Relaxed structures from a DFT study of BuSH adsorbed on bare cubic TaN(100), distorted

They can include metastable forms and reference structures, such as a clean host or a free molecule. Learned potentials proposed many of the starting structures, and made any amorphous part.

A slab (C4H10N48STa48), relaxed in r2SCAN+rVV10 with the first 32 atoms held:
111
Lattice="12.4087 0 0 0 12.4087 0 0 0 26" pbc="T T F"
N 0 0 5
N 3.102 0 5
N 6.204 0 5
N 9.306 0 5
Ta 1.551 1.551 5
Ta 4.653 1.551 5
Ta 7.755 1.551 5
Ta 10.858 1.551 5
N 0 3.102 5
N 3.102 3.102 5
N 6.204 3.102 5
N 9.306 3.102 5
Ta 1.551 4.653 5
Ta 4.653 4.653 5
Ta 7.755 4.653 5
Ta 10.858 4.653 5
N 0 6.204 5
N 3.102 6.204 5
N 6.204 6.204 5
N 9.306 6.204 5
Ta 1.551 7.755 5
Ta 4.653 7.755 5
Ta 7.755 7.755 5
Ta 10.858 7.755 5
N 0 9.306 5
N 3.102 9.306 5
N 6.204 9.306 5
N 9.306 9.306 5
Ta 1.551 10.858 5
Ta 4.653 10.858 5
Ta 7.755 10.858 5
Ta 10.858 10.858 5
Ta 2.89 0.017 7.147
N 4.598 1.374 7.108
N 10.832 1.375 7.122
N 7.763 1.72 7.139
N 1.551 1.755 7.11
Ta 9.444 3.117 7.133
N 1.54 4.446 7.102
N 7.747 4.478 7.136
N 4.609 4.828 7.11
N 10.861 4.827 7.096
Ta 9.155 6.189 7.117
N 4.596 7.56 7.107
N 10.839 7.586 7.141
N 1.61 7.936 7.106
N 7.775 7.923 7.149
Ta 9.457 9.314 7.118
N 1.605 10.675 7.105
N 7.758 10.678 7.144
N 4.601 11.044 7.106
N 10.847 11.035 7.145
Ta 9.145 12.399 7.113
Ta 0.137 0 7.211
Ta 3.291 3.104 7.156
Ta 6.049 3.098 7.191
Ta 0.134 6.201 7.223
Ta 2.892 6.179 7.153
Ta 6.285 6.205 7.229
Ta 3.322 9.302 7.156
Ta 6.062 9.299 7.192
Ta 12.327 9.308 7.224
Ta 6.282 12.407 7.225
Ta 12.258 3.111 7.281
Ta 7.617 1.432 9.24
Ta 1.473 1.516 9.206
Ta 4.772 1.472 9.223
Ta 10.951 1.635 9.213
Ta 1.485 4.694 9.204
Ta 4.762 4.731 9.223
Ta 7.606 4.773 9.24
Ta 7.619 7.644 9.249
Ta 4.758 7.673 9.224
Ta 1.433 7.835 9.225
Ta 10.983 7.884 9.244
Ta 1.429 10.792 9.226
Ta 10.978 10.75 9.241
Ta 4.762 10.943 9.226
Ta 7.62 10.969 9.242
N 3.135 3.101 9.342
N 9.273 3.082 9.336
Ta 10.928 4.555 9.286
N 9.285 6.21 9.342
N 9.31 9.311 9.348
N 9.29 12.404 9.35
N 3.064 6.225 9.415
N 3.131 9.31 9.354
N 3.066 12.392 9.404
N 6.221 3.102 9.545
N 6.226 9.306 9.547
N 0.112 3.089 9.646
N 12.373 6.229 9.564
N 12.366 12.401 9.597
N 6.176 6.206 9.93
N 0.024 9.312 9.919
N 6.179 12.405 9.937
H 10.819 1.815 11.671
H 8.799 3.384 11.854
S 10.833 4.665 11.913
H 9.991 5.722 11.969
H 8.535 0.949 12.147
H 10.487 11.765 12.07
C 9.65 3.413 12.54
C 10.312 2.052 12.627
C 9.306 0.949 12.93
C 9.956 11.986 13.002
H 9.214 11.201 13.156
H 11.118 2.061 13.368
H 9.317 3.748 13.523
H 10.685 11.93 13.814
H 8.788 1.177 13.868

A slab (C4H10N48STa48), relaxed in r2SCAN+rVV10 with the first 32 atoms held:
111
Lattice="12.4087 0 0 0 12.4087 0 0 0 26" pbc="T T F"
N 0 0 5
N 3.102 0 5
N 6.204 0 5
N 9.306 0 5
Ta 1.551 1.551 5
Ta 4.653 1.551 5
Ta 7.755 1.551 5
Ta 10.858 1.551 5
N 0 3.102 5
N 3.102 3.102 5
N 6.204 3.102 5
N 9.306 3.102 5
Ta 1.551 4.653 5
Ta 4.653 4.653 5
Ta 7.755 4.653 5
Ta 10.858 4.653 5
N 0 6.204 5
N 3.102 6.204 5
N 6.204 6.204 5
N 9.306 6.204 5
Ta 1.551 7.755 5
Ta 4.653 7.755 5
Ta 7.755 7.755 5
Ta 10.858 7.755 5
N 0 9.306 5
N 3.102 9.306 5
N 6.204 9.306 5
N 9.306 9.306 5
Ta 1.551 10.858 5
Ta 4.653 10.858 5
Ta 7.755 10.858 5
Ta 10.858 10.858 5
Ta 9.155 0.006 7.112
N 4.595 1.368 7.105
N 10.848 1.382 7.143
N 1.604 1.744 7.103
N 7.763 1.726 7.15
Ta 9.453 3.103 7.115
N 1.61 4.482 7.108
N 7.771 4.479 7.129
N 10.846 4.827 7.145
N 4.638 4.858 7.092
Ta 9.167 6.211 7.121
N 4.663 7.553 7.064
N 10.855 7.585 7.142
N 1.588 7.939 7.099
N 7.757 7.932 7.135
Ta 9.45 9.303 7.116
N 1.601 10.667 7.106
N 4.588 11.034 7.103
N 10.841 11.031 7.14
Ta 0.144 0.001 7.188
Ta 2.877 -0.001 7.159
Ta 6.282 0.002 7.227
Ta 3.318 3.119 7.154
Ta 6.061 3.103 7.207
Ta 12.329 3.106 7.225
Ta 0.155 6.203 7.189
Ta 2.909 6.221 7.17
Ta 3.317 9.275 7.174
Ta 6.051 9.307 7.22
Ta 12.321 9.309 7.228
N 7.768 10.691 7.152
Ta 6.323 6.212 7.264
Ta 7.63 1.435 9.249
Ta 4.779 1.474 9.225
Ta 1.436 1.637 9.223
Ta 10.989 1.67 9.243
Ta 10.99 4.539 9.243
Ta 1.423 4.569 9.225
Ta 4.758 4.658 9.199
Ta 7.671 4.748 9.228
Ta 7.657 7.653 9.233
Ta 1.412 7.837 9.222
Ta 10.978 7.871 9.24
Ta 10.98 10.745 9.24
Ta 1.43 10.776 9.226
Ta 4.779 10.963 9.226
N 9.299 0.001 9.345
N 3.057 6.19 9.343
Ta 4.716 7.74 9.271
Ta 7.625 10.979 9.25
N 3.068 0.006 9.357
N 3.139 3.092 9.381
N 9.321 3.099 9.356
N 9.314 6.208 9.36
N 3.113 9.338 9.374
N 9.316 9.312 9.353
N 12.377 0.003 9.54
N 12.38 6.203 9.54
N 6.254 9.324 9.549
N 6.253 3.098 9.572
N 6.176 6.182 9.729
N 0.023 3.1 9.937
N 0.015 9.31 9.926
N 6.186 0.006 9.952
H 4.113 5.088 11.61
S 4.343 7.884 11.889
H 4.085 2.603 11.989
H 6.223 6.424 12.214
H 5.21 8.882 12.162
H 6.17 3.96 12.445
C 4.465 5.245 12.646
C 5.263 6.535 12.721
C 4.483 2.743 13.001
C 5.283 4.036 13.085
H 5.101 1.876 13.242
H 3.546 5.328 13.236
H 3.63 2.756 13.682
H 5.423 6.839 13.756
H 5.645 4.19 14.107

A slab (C4H10N48STa48), relaxed in r2SCAN+rVV10 with the first 32 atoms held:
111
Lattice="12.4087 0 0 0 12.4087 0 0 0 26" pbc="T T F"
N 0 0 5
N 3.102 0 5
N 6.204 0 5
N 9.306 0 5
Ta 1.551 1.551 5
Ta 4.653 1.551 5
Ta 7.755 1.551 5
Ta 10.858 1.551 5
N 0 3.102 5
N 3.102 3.102 5
N 6.204 3.102 5
N 9.306 3.102 5
Ta 1.551 4.653 5
Ta 4.653 4.653 5
Ta 7.755 4.653 5
Ta 10.858 4.653 5
N 0 6.204 5
N 3.102 6.204 5
N 6.204 6.204 5
N 9.306 6.204 5
Ta 1.551 7.755 5
Ta 4.653 7.755 5
Ta 7.755 7.755 5
Ta 10.858 7.755 5
N 0 9.306 5
N 3.102 9.306 5
N 6.204 9.306 5
N 9.306 9.306 5
Ta 1.551 10.858 5
Ta 4.653 10.858 5
Ta 7.755 10.858 5
Ta 10.858 10.858 5
N 4.585 1.368 7.104
N 10.831 1.389 7.147
N 1.609 1.747 7.107
N 7.776 1.719 7.135
Ta 9.452 3.128 7.119
N 1.591 4.481 7.107
N 7.737 4.475 7.089
N 10.875 4.829 7.141
N 4.668 4.862 7.086
Ta 9.17 6.176 7.142
N 4.652 7.55 7.109
N 10.844 7.584 7.144
N 1.609 7.933 7.108
N 7.791 7.926 7.13
Ta 3.315 9.288 7.145
Ta 9.469 9.317 7.112
N 1.599 10.669 7.105
N 4.598 11.036 7.107
N 10.858 11.039 7.142
Ta 9.154 12.396 7.116
Ta 0.141 0.01 7.192
Ta 2.88 0.003 7.156
Ta 3.309 3.131 7.161
Ta 6.059 3.097 7.215
Ta 12.327 3.101 7.231
Ta 0.156 6.212 7.193
Ta 2.913 6.202 7.158
Ta 6.072 9.303 7.208
Ta 12.328 9.306 7.225
N 7.765 10.678 7.152
Ta 6.284 12.403 7.221
Ta 6.359 6.198 7.279
Ta 7.63 1.413 9.239
Ta 4.772 1.453 9.221
Ta 1.442 1.635 9.226
Ta 10.991 1.669 9.249
Ta 11.005 4.54 9.245
Ta 1.438 4.572 9.223
Ta 4.718 4.617 9.19
Ta 7.665 7.684 9.217
Ta 1.431 7.834 9.223
Ta 4.737 7.793 9.206
Ta 10.988 7.869 9.244
Ta 10.989 10.746 9.241
Ta 1.443 10.776 9.223
Ta 4.777 10.923 9.227
Ta 7.633 10.96 9.248
N 9.325 3.096 9.345
Ta 7.687 4.75 9.283
N 3.072 6.207 9.345
N 9.301 12.403 9.347
N 3.14 3.079 9.413
N 9.342 6.231 9.356
N 3.139 9.323 9.399
N 9.322 9.314 9.354
N 3.071 12.403 9.358
N 12.383 0.002 9.543
N 6.24 3.074 9.529
N 12.394 6.206 9.545
N 6.106 6.228 9.638
N 6.247 9.313 9.605
N 0.026 3.101 9.936
N 0.025 9.311 9.924
N 6.184 12.404 9.939
H 5.071 4.888 11.658
S 7.884 4.834 11.903
H 6.574 2.82 12.024
H 8.93 3.986 12.026
H 2.608 4.708 12.032
H 4.1 2.669 12.214
C 6.61 3.728 12.629
C 5.26 4.421 12.642
C 4.116 3.468 12.966
C 2.773 4.183 12.981
H 1.946 3.487 13.121
H 5.271 5.265 13.341
H 6.936 3.483 13.641
H 2.729 4.933 13.774
H 4.3 2.984 13.93

A slab (C4H10N48STa48), relaxed in rev-vdW-DF2 with the first 32 atoms held:
111
Lattice="12.4534 0 0 0 12.4534 0 0 0 26.0936" pbc="T T F"
N 0 0 5.018
N 3.113 0 5.018
N 6.226 0 5.018
N 9.339 0 5.018
Ta 1.557 1.557 5.018
Ta 4.67 1.557 5.018
Ta 7.783 1.557 5.018
Ta 10.897 1.557 5.018
N 0 3.113 5.018
N 3.113 3.113 5.018
N 6.226 3.113 5.018
N 9.339 3.113 5.018
Ta 1.557 4.67 5.018
Ta 4.67 4.67 5.018
Ta 7.783 4.67 5.018
Ta 10.897 4.67 5.018
N 0 6.226 5.018
N 3.113 6.226 5.018
N 6.226 6.226 5.018
N 9.339 6.226 5.018
Ta 1.557 7.783 5.018
Ta 4.67 7.783 5.018
Ta 7.783 7.783 5.018
Ta 10.897 7.783 5.018
N 0 9.339 5.018
N 3.113 9.339 5.018
N 6.226 9.339 5.018
N 9.339 9.339 5.018
Ta 1.557 10.897 5.018
Ta 4.67 10.897 5.018
Ta 7.783 10.897 5.018
Ta 10.897 10.897 5.018
N 4.641 1.382 7.148
N 10.879 1.386 7.146
N 10.903 4.837 7.11
N 4.643 7.603 7.148
N 4.648 11.068 7.148
Ta 0.121 -0.001 7.25
N 1.569 1.736 7.16
N 7.793 1.728 7.162
Ta 3.285 3.115 7.175
Ta 6.095 3.112 7.234
Ta 9.489 3.125 7.18
N 1.559 4.485 7.15
N 7.785 4.496 7.158
N 4.648 4.844 7.151
Ta 2.942 6.22 7.179
Ta 9.195 6.212 7.168
N 10.884 7.612 7.157
N 7.803 7.948 7.173
N 1.581 7.963 7.153
Ta 3.293 9.336 7.177
Ta 6.102 9.332 7.237
Ta 9.491 9.343 7.164
N 1.578 10.714 7.156
N 7.79 10.722 7.164
N 10.883 11.07 7.159
Ta 2.94 12.451 7.17
Ta 9.183 12.451 7.165
Ta 6.325 0 7.253
Ta 12.32 3.12 7.282
Ta 0.12 6.22 7.262
Ta 6.328 6.228 7.257
Ta 12.344 9.339 7.257
Ta 1.48 1.501 9.269
Ta 4.755 1.531 9.263
Ta 7.681 1.473 9.275
Ta 10.977 1.579 9.252
Ta 10.95 4.61 9.32
Ta 1.498 4.725 9.263
Ta 4.745 4.699 9.264
Ta 7.662 4.758 9.274
Ta 7.68 7.704 9.286
Ta 1.482 7.769 9.269
Ta 4.748 7.76 9.264
Ta 10.985 7.863 9.268
Ta 10.984 10.848 9.266
Ta 1.474 10.922 9.272
Ta 4.753 10.926 9.265
Ta 7.684 10.974 9.275
N 3.138 3.111 9.403
N 9.317 3.092 9.395
N 9.329 6.236 9.413
N 3.138 9.344 9.415
N 9.34 9.345 9.409
N 9.335 12.449 9.432
N 3.093 6.236 9.475
N 3.094 12.447 9.46
N 0.076 3.098 9.626
N 6.245 3.114 9.613
N 12.422 6.248 9.636
N 6.248 9.341 9.616
N 0.046 9.346 9.717
N 12.418 12.445 9.695
N 6.185 6.232 9.804
N 6.192 12.451 9.801
H 10.787 1.846 11.76
H 8.832 3.504 11.947
S 10.932 4.71 11.947
H 10.14 5.816 12.039
H 8.49 1.061 12.309
H 10.381 11.835 12.268
C 9.702 3.513 12.621
C 10.316 2.126 12.731
C 9.276 1.065 13.089
C 9.883 12.124 13.209
H 9.112 11.369 13.422
H 11.146 2.124 13.459
H 9.396 3.889 13.608
H 8.772 1.347 14.029
H 10.636 12.081 14.011

A slab (C4H10N48STa48), relaxed in vdW-DF2 with the first 32 atoms held:
111
Lattice="12.7711 0 0 0 12.7711 0 0 0 26.7592" pbc="T T F"
N 0 0 5.146
N 3.193 0 5.146
N 6.385 0 5.146
N 9.578 0 5.146
Ta 1.596 1.596 5.146
Ta 4.789 1.596 5.146
Ta 7.981 1.596 5.146
Ta 11.175 1.596 5.146
N 0 3.193 5.146
N 3.193 3.193 5.146
N 6.385 3.193 5.146
N 9.578 3.193 5.146
Ta 1.596 4.789 5.146
Ta 4.789 4.789 5.146
Ta 7.981 4.789 5.146
Ta 11.175 4.789 5.146
N 0 6.385 5.146
N 3.193 6.385 5.146
N 6.385 6.385 5.146
N 9.578 6.385 5.146
Ta 1.596 7.981 5.146
Ta 4.789 7.981 5.146
Ta 7.981 7.981 5.146
Ta 11.175 7.981 5.146
N 0 9.578 5.146
N 3.193 9.578 5.146
N 6.385 9.578 5.146
N 9.578 9.578 5.146
Ta 1.596 11.175 5.146
Ta 4.789 11.175 5.146
Ta 7.981 11.175 5.146
Ta 11.175 11.175 5.146
N 4.72 1.384 7.323
N 1.645 1.798 7.312
N 1.628 4.613 7.328
N 11.331 4.904 7.291
N 4.728 4.962 7.329
N 4.714 7.788 7.323
N 1.66 8.204 7.318
Ta 9.689 9.652 7.322
N 1.643 11.011 7.329
N 4.732 11.34 7.335
Ta 9.461 12.697 7.323
Ta 0.158 0.032 7.415
Ta 2.945 0.018 7.376
N 11.109 1.52 7.351
N 8.015 1.735 7.353
Ta 3.42 3.18 7.378
Ta 6.188 3.165 7.399
Ta 9.633 3.355 7.378
N 7.853 4.647 7.37
Ta 9.539 6.204 7.354
Ta 0.189 6.416 7.409
Ta 2.944 6.394 7.375
N 11.129 7.837 7.356
N 8.047 8.047 7.357
Ta 6.218 9.545 7.408
Ta 3.43 9.566 7.374
N 7.944 10.984 7.399
N 11.208 11.367 7.401
Ta 12.714 3.199 7.54
Ta 6.416 6.385 7.514
Ta 12.707 9.598 7.493
Ta 6.44 12.749 7.492
Ta 4.934 1.465 9.543
Ta 7.829 1.452 9.537
Ta 1.453 1.684 9.546
Ta 11.294 1.726 9.531
Ta 4.902 4.897 9.545
Ta 7.849 7.816 9.546
Ta 4.941 7.867 9.548
Ta 1.458 8.102 9.537
Ta 11.333 8.143 9.544
Ta 1.447 11.068 9.547
Ta 4.929 11.277 9.548
N 9.533 3.142 9.618
N 3.184 3.198 9.584
Ta 1.427 4.696 9.552
Ta 11.219 4.672 9.616
Ta 7.792 4.913 9.566
N 3.169 6.401 9.594
N 9.548 6.365 9.611
N 3.206 9.592 9.589
N 9.626 9.57 9.598
Ta 11.319 11.029 9.573
Ta 7.825 11.322 9.575
N 3.176 12.757 9.598
N 9.53 12.765 9.605
N 12.719 0.009 9.809
N 6.386 3.18 9.797
N 12.745 6.401 9.782
N 6.435 9.559 9.79
N 0.045 3.165 10.214
N 6.35 6.38 10.294
N 0.02 9.581 10.295
N 6.361 12.767 10.301
H 10.81 1.974 12.296
H 8.935 3.712 12.356
S 11.07 4.898 12.351
H 10.293 6.008 12.391
H 10.248 12.302 12.831
H 8.465 1.312 12.916
C 9.777 3.723 13.05
C 10.357 2.317 13.239
C 9.274 1.301 13.659
C 9.828 12.64 13.784
H 11.167 2.338 13.976
H 9.457 4.154 13.999
H 9.041 11.94 14.069
H 10.62 12.587 14.537
H 8.826 1.614 14.609
